Relaxed structures: amorphous Ba36Zr34Hf30 oxide

A learned potential made each cell by melting and quenching, and DFT then relaxed it at 0 K.

A cell of the glass, with its volume free (Ba14Hf11O62Zr13), relaxed in r2SCAN+rVV10:
100
Lattice="11.5968 0 0 0 11.5968 0 0 0 11.5968" pbc="T T T"
O 6.157 9.048 0.117
Hf 6.187 4.856 0.288
O 2.065 2.195 0.42
O 8.345 5.225 0.437
O 4.519 3.553 0.745
O 1.771 5.052 0.725
O 3.316 8.246 1.043
Zr 1.884 9.595 0.983
Zr 3.932 1.629 1.197
O 11.235 10.663 1.35
Ba 11.386 1.715 1.527
O 8.502 2.338 1.594
O 5.494 6.468 1.59
O 5.831 1.055 1.809
O 3.117 11.157 1.796
O 10.916 4.269 1.872
O 6.714 4.26 2.225
Hf 8.937 4.34 2.155
Ba 8.054 7.881 2.229
Hf 1.145 4.917 2.613
Ba 5.463 10.149 2.563
O 3.047 1.649 3.051
Zr 6.919 2.283 3.112
O 1.499 9.584 3.106
Zr 5.124 5.26 3.22
Hf 11.121 10.223 3.272
O 9.028 5.956 3.363
O 3.106 5.081 3.481
O 0.623 6.549 3.513
O 10.143 8.576 3.531
O 1.148 3.288 3.768
Hf 2.575 11.407 3.823
O 9.627 11.471 3.898
O 5.129 3.231 3.963
O 8.467 3.242 3.96
O 7.274 9.404 4.258
O 0.652 0.051 4.392
O 6.765 0.681 4.371
Zr 3.051 3.128 4.503
O 5.7 6.426 4.597
O 3.897 10.211 4.637
Zr 10.471 6.785 4.717
Ba 2.65 7.684 4.776
Ba 10.637 2.392 5.096
Zr 8.177 10.869 5.147
O 3.303 1.23 5.529
O 10.657 4.979 5.533
Ba 7.759 4.852 5.812
Zr 5.376 1.041 5.975
O 8.981 7.15 6.149
O 11.583 7.986 6.142
O 6.293 2.725 6.376
O 2.917 3.808 6.361
Ba 6.56 8.161 6.558
O 6.544 11.114 6.701
O 8.889 9.794 6.815
O 9.352 0.763 6.947
Ba 0.22 11.24 6.963
O 0.691 2.228 7.124
O 3.239 6.858 7.185
Ba 0.81 5.141 7.395
Zr 10.1 8.07 7.637
Zr 2.698 2.28 7.725
O 4.65 1.443 7.836
O 8.136 3.755 8.139
O 6.095 5.384 8.08
Hf 8.149 11.321 8.194
Hf 6.085 3.049 8.381
O 2.281 0.294 8.459
Zr 4.206 5.92 8.64
O 11.3 6.966 8.729
O 7.007 1.24 8.879
O 4.146 3.737 8.912
O 8.555 7.206 8.949
O 10.94 9.67 8.872
Ba 10.374 2.317 8.991
Ba 1.786 8.397 9.017
O 7.066 9.679 8.963
Ba 4.708 10.755 9.184
O 1.825 2.757 9.548
Zr 8.182 5.171 9.537
O 4.392 7.902 9.545
O 2.253 5.602 9.599
O 10.015 4.597 9.848
O 9.118 11.406 9.997
Hf 7.619 8.412 10.34
Hf 2.027 0.798 10.416
O 6.764 3.68 10.358
O 0.05 0.493 10.707
O 6.726 6.623 10.756
Hf 10.668 10.226 10.797
O 2.432 10.435 10.81
O 4.121 0.954 10.899
Zr 2.854 4.126 10.874
O 4.462 5.582 10.876
Ba 11.194 6.284 11.247
Ba 7.315 1.115 11.338
O 0.476 8.737 11.346
O 9.179 8.913 11.443
Hf 4.782 7.546 11.492

A cell of the glass, with its volume free (Ba14Hf12O64Zr13), relaxed in r2SCAN+rVV10:
103
Lattice="11.8404 0 0 0 11.8404 0 0 0 11.8404" pbc="T T T"
O 11.035 9.084 0.099
O 8.375 3.523 0.344
Zr 3.212 9.557 0.3
O 5.218 4.606 0.534
O 2.776 7.618 0.535
O 11.106 6.177 0.605
O 8.359 7.883 0.622
O 6.125 2.061 0.693
O 3.389 1.637 0.945
O 5.608 7.381 0.935
O 8.927 0.58 1.108
Hf 10.199 7.771 1.327
O 4.596 10.761 1.257
O 2.048 10.647 1.567
Hf 4.612 3.118 1.796
Ba 11.362 11.28 1.774
Zr 8.048 2.167 1.87
Ba 7.188 5.769 2.296
Zr 3.405 0.147 2.375
Ba 7.245 10.563 2.417
O 3.475 4.52 2.756
O 10.859 8.947 2.933
O 6.284 3.203 2.964
O 9.456 6.722 3.028
O 9.509 2.854 3.098
Ba 11.264 4.753 3.175
O 3.901 2.022 3.451
O 5.196 11.736 3.621
O 7.596 1.069 3.714
O 1.101 2.882 3.803
O 1.988 0.011 3.91
O 4.189 9.002 4.304
O 10.709 0.474 4.37
Hf 5.73 1.829 4.469
Zr 2.926 3.622 4.516
Hf 9.886 8.055 4.463
O 8.086 9.005 4.623
Ba 1.483 9.36 4.618
O 6.807 5.75 4.838
Zr 0.687 1.21 4.883
Zr 9.13 1.93 4.971
O 11.138 6.553 5.236
O 4.883 3.652 5.333
O 2.222 5.394 5.276
Ba 4.541 6.715 5.335
Zr 4.767 10.587 5.258
O 9.083 4.021 5.52
O 10.9 9.546 5.706
O 7.142 2.405 5.879
O 4.621 0.846 6
O 2.063 2.23 6.215
Hf 6.852 4.391 6.165
O 8.761 0.36 6.271
O 10.982 1.866 6.443
O 3.154 10.445 6.437
O 9.221 7.471 6.517
O 0.827 11.636 6.517
Zr 9.959 5.459 6.596
Hf 7.737 8.955 6.596
O 6.242 10.307 6.557
O 11.706 4.397 6.733
Hf 10.513 11.454 6.711
O 1.115 7.957 6.828
Zr 1.325 5.925 6.969
Hf 2.918 0.484 7.157
O 6.309 7.691 7.223
Zr 11.072 8.377 7.434
O 5.515 5.002 7.657
O 8.172 5.239 7.675
O 9.231 9.845 7.659
Ba 6.643 0.755 7.757
Hf 0.451 2.752 7.784
O 3.08 6.501 7.842
O 2.016 4.126 8.242
O 11.139 6.464 8.248
Ba 3.93 8.98 8.455
O 4.115 11.838 8.627
O 10.743 0.059 8.689
Zr 6.749 6.342 8.747
O 1.6 1.165 8.754
Zr 3.786 4.879 8.944
O 11.714 9.397 9.011
O 11.393 3.217 9.492
Zr 0.706 11.301 9.595
O 7.581 7.99 9.676
O 7.291 1.928 9.904
O 4.691 3.308 9.939
O 4.983 6.528 9.972
O 7.3 5.11 10.274
Ba 9.36 9.969 10.281
Ba 9.781 5.175 10.451
O 2.157 10.021 10.462
Ba 9.717 1.598 10.581
Ba 0.844 7.431 10.639
O 2.754 5.276 10.742
O 4.799 9.244 10.808
Ba 5.295 0.178 10.942
Ba 1.921 2.719 10.912
Hf 6.515 3.399 10.957
O 0.152 0.361 11.193
Hf 6.615 8.465 11.383
O 7.195 10.299 11.623
Hf 4.197 6.265 11.823

A cell of the glass, with its volume free (Ba13Hf11O61Zr13), relaxed in r2SCAN+rVV10:
98
Lattice="11.6584 0 0 0 11.6584 0 0 0 11.6584" pbc="T T T"
O 3.772 5.405 0.105
O 10.054 10.642 0.196
Hf 4.481 10.022 0.514
O 9.119 7.882 0.639
Ba 1.012 11.247 0.926
O 4.015 2.125 1.008
Hf 9.792 3.375 0.959
O 1.672 6.696 1.088
O 7.821 2.596 1.253
Zr 3.695 7.03 1.279
Zr 7.243 8.057 1.349
O 0.173 8.614 1.393
O 11.067 1.811 1.535
Ba 1.65 3.942 1.542
O 10.984 4.815 1.459
Zr 10.053 9.492 1.739
O 5.484 11.335 1.812
O 3.359 9.199 1.864
O 5.543 7.308 2.274
O 8.018 9.819 2.392
O 6.038 4.34 2.551
Hf 4.064 1.103 2.738
Zr 1.052 7.405 3.049
O 10.83 10.903 3.043
O 2.188 0.592 3.126
O 9.465 3.176 3.086
O 8 7.1 3.132
Hf 7.435 2.945 3.202
O 3.054 6.733 3.2
Zr 10.378 1.201 3.251
Zr 6.756 11.216 3.525
O 8.348 0.863 3.702
O 5.948 1.668 3.665
Zr 6.4 5.918 3.724
O 10.594 8.212 3.885
Ba 9.995 5.393 4.103
O 0.748 5.786 4.123
O 3.564 2.368 4.3
O 4.748 11.354 4.315
O 1.558 8.791 4.392
Ba 4.11 8.793 4.464
O 7.54 4.439 4.63
Zr 8.655 8.566 4.639
O 11.541 1.817 4.708
O 6.833 9.611 4.725
Hf 1.793 1.208 5.15
Ba 2.972 4.942 5.159
O 5.242 6.34 5.217
Hf 11.645 9.519 5.463
Hf 5.033 1.399 5.585
O 9.629 9.995 5.829
O 8.343 7.21 5.915
O 0.907 11.228 5.953
O 6.665 0.631 6.398
O 1.821 2.826 6.376
O 3.403 0.783 6.55
Ba 9.83 1.027 6.712
O 5.147 2.924 6.969
Ba 6.863 5.339 7.139
O 0.232 8.583 7.134
Ba 7.075 9.846 7.332
O 8.246 2.905 7.631
Zr 3.233 2.721 7.832
O 2.83 4.827 7.84
Ba 0.047 6.021 7.976
Zr 6.679 1.64 8.35
Ba 2.477 10.468 8.426
O 11.02 3.409 8.593
O 5.024 9.205 8.622
O 11.192 0.357 8.825
O 8.962 5.523 8.802
O 7.853 0.105 8.857
O 2.12 1.454 8.985
O 4.834 1.27 9.223
O 5.213 6.215 9.203
Ba 10.265 9.722 9.215
Hf 9.075 3.593 9.383
O 7.815 8.074 9.369
Zr 0.163 1.94 9.699
Hf 3.428 5.491 9.678
O 3.683 3.51 9.878
O 1.737 6.521 9.886
O 7.3 2.684 9.982
Zr 5.818 8.022 9.952
O 10.716 7.249 10.208
O 1.013 9.442 10.41
Hf 8.798 6.646 10.54
Zr 3.404 1.643 10.746
O 10.057 2.356 10.796
O 8.851 4.701 11.236
Hf 0.723 7.709 11.193
O 4.126 8.189 11.231
O 3.364 11.282 11.174
O 1.46 2.05 11.352
Ba 7.897 0.365 11.454
O 6.902 6.718 11.492
O 6.384 9.435 11.642
Ba 6.065 4.147 11.655

A cell of the glass, with its volume free (Ba14Hf12O64Zr13), relaxed in r2SCAN+rVV10:
103
Lattice="11.6527 0 0 0 11.6527 0 0 0 11.6527" pbc="T T T"
Hf 0.54 4.295 0.117
O 11.029 7.919 0.346
Hf 7.221 8.989 0.26
O 4.187 0.053 0.436
O 2.379 9.243 0.668
O 9.288 1.229 0.923
O 0.202 2.503 0.874
O 5.324 9.004 0.912
O 2.246 4.355 1.108
Hf 1.184 7.556 1.108
Ba 10.381 10.236 1.34
Ba 3.923 2.608 1.495
O 0.121 5.643 1.615
Ba 6.889 0.537 1.821
Zr 3.869 10.23 1.75
O 9.256 3.922 1.922
O 6.412 2.997 2.077
O 7.989 9.13 2.205
Zr 10.39 2.229 2.287
O 2.384 6.649 2.517
Ba 9.6 6.663 2.533
Ba 4.936 6.836 2.736
O 0.432 8.501 2.758
O 7.176 5.792 2.872
O 11.069 0.435 3.069
Hf 1.397 4.814 3.077
O 3.444 0.119 3.151
Zr 7.649 3.935 3.36
O 5.713 10.312 3.374
O 3.251 9.169 3.574
O 2.781 3.528 3.666
O 11.618 3.345 3.836
O 8.983 2.313 4.061
Hf 1.757 7.832 4.196
Zr 7.298 9.067 4.262
Ba 1.534 1.265 4.461
O 0.725 6.08 4.521
O 9.348 4.959 4.675
O 9.049 8.282 4.698
Zr 4.257 10.689 4.741
O 6.004 7.769 5.013
O 6.657 3.67 5.109
O 3.376 6.878 5.078
Ba 10.38 10.544 5.071
Hf 10.206 3.302 5.357
Ba 4.201 3.653 5.716
O 0.719 8.72 5.728
O 4.785 0.668 5.781
O 7.388 10.456 5.779
O 10.241 1.312 6.112
O 2.449 10.789 6.114
Ba 10.643 6.903 6.277
Ba 7.281 1.547 6.415
Ba 7.498 5.736 6.356
Zr 4.489 7.522 6.559
O 4.746 9.704 6.706
O 2.612 1.797 6.78
O 5.034 5.681 7.092
O 9.264 3.904 7.15
O 0.043 3.133 7.407
Hf 3.664 0.162 7.503
Zr 1.381 9.498 7.505
O 11.263 10.745 7.542
Zr 6.665 9.89 7.708
O 2.635 7.717 7.857
O 6.181 7.888 7.87
O 8.543 8.956 7.859
Zr 10.673 1.141 8.041
O 5.692 2.898 8.145
O 3.051 4.371 8.141
Hf 1.867 2.687 8.398
O 0.167 5.876 8.39
O 5.608 11.638 8.41
O 8.854 0.021 8.592
Zr 10.448 4.307 8.747
O 9.379 6.308 8.731
O 2.632 10.481 8.761
O 11.604 8.568 8.852
O 0.761 1.12 8.954
Hf 5.055 4.773 9.004
Zr 2.12 5.973 9.02
Hf 9.968 9.879 8.991
O 6.876 5.478 9.224
O 3.37 1.441 9.268
Zr 7.67 7.374 9.345
O 9.848 2.4 9.561
Zr 5.388 1.741 9.719
O 1.149 3.955 9.875
O 3.956 6.217 9.889
O 6.648 9.24 9.896
Hf 10.864 7.066 10.144
Ba 4.089 8.775 10.131
O 9.303 8.463 10.302
O 10.611 11.161 10.475
O 4.999 3.504 10.642
Hf 8.909 0.768 10.661
O 7.094 1.618 10.773
O 10.457 5.094 10.754
O 1.262 6.627 10.804
Ba 1.621 0.104 10.975
O 7.424 7.066 11.406
Ba 7.655 4.289 11.569
O 8.071 10.786 11.576

A cell of the glass, with its volume free (Ba14Hf11O62Zr13), relaxed in r2SCAN+rVV10:
100
Lattice="11.6896 0 0 0 11.6896 0 0 0 11.6896" pbc="T T T"
O 4.225 6.108 0.141
O 2.187 11.086 0.172
O 6.889 3.887 0.299
O 4.933 9.071 0.417
Ba 1.537 6.167 0.598
O 4.619 0.479 0.712
O 9.844 4.614 0.657
O 11.472 8.183 0.751
Hf 9.473 11.338 0.833
O 7.784 0.557 0.942
Zr 2.81 1.433 1.029
Ba 8.699 7.556 1.232
O 11.125 2.612 1.843
Zr 4.653 7.171 1.798
O 3.338 3.064 1.951
Ba 6.006 2.538 2.204
O 8.762 9.938 2.216
Ba 1.314 9.807 2.262
O 3.003 7.911 2.397
Ba 6.125 10.48 2.425
O 10.765 11.514 2.499
O 1.816 0.736 2.619
O 6.305 7.811 2.745
Zr 9.991 4.305 2.779
O 1.13 5.089 2.854
O 4.484 5.473 3.055
O 9.791 6.218 3.066
O 8.207 3.426 3.215
Hf 11.642 1.465 3.496
Zr 2.781 4.268 3.54
Hf 9.398 10.652 3.984
O 4.001 11.094 3.97
O 1.653 2.615 4.275
O 10.733 3.098 4.342
O 4.357 2.467 4.446
Ba 6.896 5.859 4.364
O 9.725 0.835 4.638
Hf 2.93 0.925 4.562
O 1.581 8.906 4.708
Ba 0.17 6.662 4.76
O 7.607 10.233 4.804
O 10.567 9.496 5.011
O 0.893 0.28 5.072
Zr 8.669 2.605 5.105
Ba 4.071 8.607 5.127
O 6.951 1.283 5.279
O 9.091 4.732 5.259
O 2.351 5.152 5.397
Zr 0.735 10.084 5.917
Hf 5.284 2.294 6.225
O 6.871 3.693 6.302
O 5.063 6.245 6.312
Hf 6.903 11.187 6.441
O 3.528 1.04 6.535
Ba 0.541 3.05 6.551
O 9.487 2.728 6.998
O 5.393 9.984 6.991
Hf 3.212 5.642 7.078
O 10.84 5.78 7.127
O 2.763 7.549 7.218
Ba 9.32 8.382 7.216
O 2.381 10.333 7.195
O 4.331 3.77 7.272
Zr 9.106 4.761 7.251
O 7.691 6.263 7.378
O 0.115 8.81 7.364
O 8.348 10.73 7.607
O 5.818 0.902 7.652
Zr 6.063 5.054 7.683
O 1.572 5.05 8.139
Zr 4.096 11.263 8.058
Zr 1.847 8.712 8.533
Ba 9.649 0.879 8.791
O 0.44 1.444 8.752
O 4.685 5.73 9.056
Zr 11.532 5.778 9.115
O 9.732 4.753 9.23
O 6.945 4.086 9.296
Ba 2.65 3.105 9.383
O 3.456 9.406 9.521
O 3.073 0.462 9.62
O 10.087 7.344 9.601
Ba 5.925 8.27 9.557
O 0.491 10.111 9.684
O 5.471 10.929 9.767
O 1 7.377 9.879
Zr 1.043 0.275 10.251
Ba 6.468 1.525 10.451
O 0.341 4.416 10.599
Zr 11.017 8.73 10.636
O 9.219 2.612 10.694
Hf 8.426 4.554 10.83
O 4.504 3.171 10.949
Hf 5.45 4.894 10.858
O 7.205 6.267 10.956
O 9.41 9.9 11.121
Hf 4.06 10.576 11.156
O 10.892 0.657 11.305
O 1.378 2.057 11.442
Hf 11.038 2.865 11.551

A cell of the glass, with its volume free (Ba14Hf12O64Zr13), relaxed in r2SCAN+rVV10:
103
Lattice="11.7865 0 0 0 11.7865 0 0 0 11.7865" pbc="T T T"
O 5.367 3.762 0.215
O 4.817 6.596 0.195
Ba 1.106 6.995 0.188
O 2.219 4.563 0.284
O 2.198 11.38 0.291
O 10.723 5.319 0.443
O 3.28 8.898 0.53
Zr 9.344 6.698 0.609
O 10.474 8.493 0.576
O 11.001 11.241 0.72
Hf 0.64 0.839 0.98
Zr 3.396 3.261 1.035
Hf 6.287 5.419 0.966
O 7.585 10.425 1.255
O 7.419 7.331 1.383
Ba 8.923 0.976 1.538
O 6.128 1.447 1.607
Zr 4.119 7.49 1.927
O 1.123 8.973 1.887
Hf 5.789 11.27 1.934
Zr 2.606 10.332 2.049
O 2.197 2.006 2.147
O 5.417 9.133 2.133
Hf 11.09 9.717 2.164
O 11.265 1.858 2.312
O 7.283 4.317 2.361
O 11.495 7.185 2.635
Ba 0.061 4.428 2.679
O 2.545 6.402 2.709
Hf 7.467 8.927 2.68
O 0.989 11.396 2.719
O 9.169 6.081 2.792
O 5.436 6.176 2.793
O 4.274 3.348 2.943
O 3.988 11.598 2.959
O 9.418 8.894 3.298
Zr 6.33 2.828 3.37
O 3.151 8.827 3.384
O 10.188 11.289 3.407
O 6.794 10.76 3.699
O 7.907 1.724 3.929
Zr 7.426 5.806 3.932
Zr 1.361 7.754 3.863
Zr 3.328 1.679 3.988
Zr 11.729 0.803 4.18
Hf 10.217 7.083 4.265
O 7.054 7.796 4.348
O 0.011 9.242 4.315
O 5.289 1.522 4.637
O 0.16 6.201 4.827
O 6.4 4.279 4.879
Ba 3.924 5.446 4.926
Ba 4.896 9.473 5.025
O 1.843 0.808 5.089
O 11.671 2.617 5.096
Hf 9.948 10.114 5.109
O 8.895 5.815 5.343
Zr 7.118 0.378 5.358
O 2.972 3.135 5.487
O 2.381 7.622 5.862
O 11.002 11.628 5.859
O 10.001 8.272 5.964
O 8.246 10.591 6.048
Ba 9.475 3.478 6.373
O 5.551 11.592 6.591
Hf 1.318 2.658 6.653
O 7.754 1.604 6.78
O 5.145 7.215 6.949
O 3.489 9.926 7.112
Ba 5.297 2.623 7.173
Ba 0.263 6.65 7.329
Ba 7.797 8.052 7.289
O 0.262 4.103 7.396
Ba 0.913 10.586 7.445
Hf 3.498 7.946 7.623
O 0.872 1.255 8.058
O 2.807 2.971 8.41
Zr 4.908 10.886 8.363
Ba 8.506 0.048 8.654
O 2.476 6.657 8.691
O 10.181 9.837 8.663
O 6.639 9.996 8.74
O 9.296 3.652 9.02
O 6.233 4.155 9.005
O 5.45 0.922 9.257
O 2.934 11.487 9.314
O 4.092 9.047 9.462
Zr 2.182 1.536 9.633
Ba 3.956 5.037 9.847
O 11.26 6.926 9.77
Ba 11.544 4.202 10.018
Hf 7.739 3.787 10.123
Zr 10.553 8.687 10.202
O 0.957 9.287 10.202
O 8.746 7.794 10.597
Hf 2.7 9.942 10.665
O 7.549 1.941 10.891
O 0.734 1.892 11.032
Ba 6.359 8.822 11.059
Hf 5.58 1.431 11.188
O 3.624 2.056 11.167
O 7.875 5.272 11.493
O 5.21 11.316 11.745
